Relaxed surfaces of Nb3GeN (Cmcm)

Miller indices refer to the conventional cell with roughly a = 3.4 Å, b = 10.4 Å, c = 8.2 Å. A slab's termination, or an adsorbate's site, needn't be the most stable one. Unless it was free, the lattice is the bulk crystal's, which may come from another functional.

A (130) slab (6 Ge, 6 N and 18 Nb atoms), relaxed in RPBE:
30
Lattice="7.3258 0 0 0 8.3147 0 0 0 20.832" pbc="T T F"
Ge 2.008 2.079 7.27
Nb 7.122 0.457 7.91
Nb 4.68 2.079 7.924
Nb 7.122 3.7 7.91
N 5.022 4.199 7.946
Ge 0.818 6.236 7.94
N 5.022 8.273 7.946
Nb 2.94 4.569 8.342
Nb 2.94 7.903 8.342
Nb 5.492 6.236 8.432
Ge 6.931 2.079 9.878
Nb 2.268 2.079 10.014
Nb 4.875 0.458 10.336
Nb 4.875 3.7 10.336
N 2.705 0 10.416
N 2.705 4.157 10.416
Nb 0.534 4.615 10.496
Nb 0.534 7.857 10.496
Nb 3.142 6.236 10.818
Ge 5.805 6.236 10.954
Nb 7.244 2.079 12.4
Nb 2.47 0.412 12.49
Nb 2.47 3.745 12.49
N 0.388 0.042 12.886
Ge 4.592 2.079 12.892
N 0.388 4.115 12.886
Nb 5.614 4.614 12.922
Nb 0.73 6.236 12.908
Nb 5.614 7.858 12.922
Ge 3.402 6.236 13.562

A (130) slab with N added as an adsorbate (6 Ge, 7 N and 18 Nb atoms), relaxed in RPBE with the first 16 atoms held:
31
Lattice="7.3258 0 0 0 8.3147 0 0 0 20.832" pbc="T T F"
Ge 2.008 2.079 6.02
Nb 7.122 0.457 6.66
Nb 4.68 2.079 6.674
Nb 7.122 3.7 6.66
N 5.022 4.199 6.696
Ge 0.818 6.236 6.69
N 5.022 8.273 6.696
Nb 2.94 4.569 7.092
Nb 2.94 7.903 7.092
Nb 5.492 6.236 7.182
Ge 6.931 2.079 8.628
Nb 2.268 2.079 8.764
Nb 4.875 0.458 9.086
Nb 4.875 3.7 9.086
N 2.705 0 9.166
N 2.705 4.157 9.166
Nb 0.526 4.633 9.271
Nb 0.526 7.839 9.271
Nb 3.121 6.236 9.571
Ge 5.767 6.236 9.713
Nb 7.265 2.079 11.124
Nb 2.536 0.424 11.24
Nb 2.536 3.733 11.24
N 0.465 0.072 11.544
N 0.465 4.085 11.544
Ge 4.654 2.079 11.684
Nb 5.637 4.669 11.781
Nb 0.744 6.236 11.796
Nb 5.637 7.803 11.781
Ge 3.327 6.236 12.318
N 6.425 6.236 12.891

A (130) slab with N added as an adsorbate (6 Ge, 7 N and 18 Nb atoms), relaxed in RPBE with the first 16 atoms held:
31
Lattice="7.3258 0 0 0 8.3147 0 0 0 20.832" pbc="T T F"
Ge 2.008 2.079 6.02
Nb 7.122 0.457 6.66
Nb 4.68 2.079 6.674
Nb 7.122 3.7 6.66
N 5.022 4.199 6.696
Ge 0.818 6.236 6.69
N 5.022 8.273 6.696
Nb 2.94 4.569 7.092
Nb 2.94 7.903 7.092
Nb 5.492 6.236 7.182
Ge 6.931 2.079 8.628
Nb 2.268 2.079 8.764
Nb 4.875 0.458 9.086
Nb 4.875 3.7 9.086
N 2.705 0 9.166
N 2.705 4.157 9.166
Nb 0.551 4.619 9.251
Nb 0.551 7.853 9.251
Nb 3.125 6.236 9.556
Ge 5.797 6.236 9.679
Nb 0.084 2.079 11.23
Nb 2.531 0.491 11.348
Nb 2.531 3.667 11.348
N 0.375 4.225 11.55
N 0.375 8.247 11.549
Ge 4.755 2.079 11.578
Nb 5.628 4.623 11.648
Nb 5.628 7.849 11.648
Nb 0.842 6.236 11.702
Ge 3.446 6.236 12.34
N 1.777 2.079 12.367
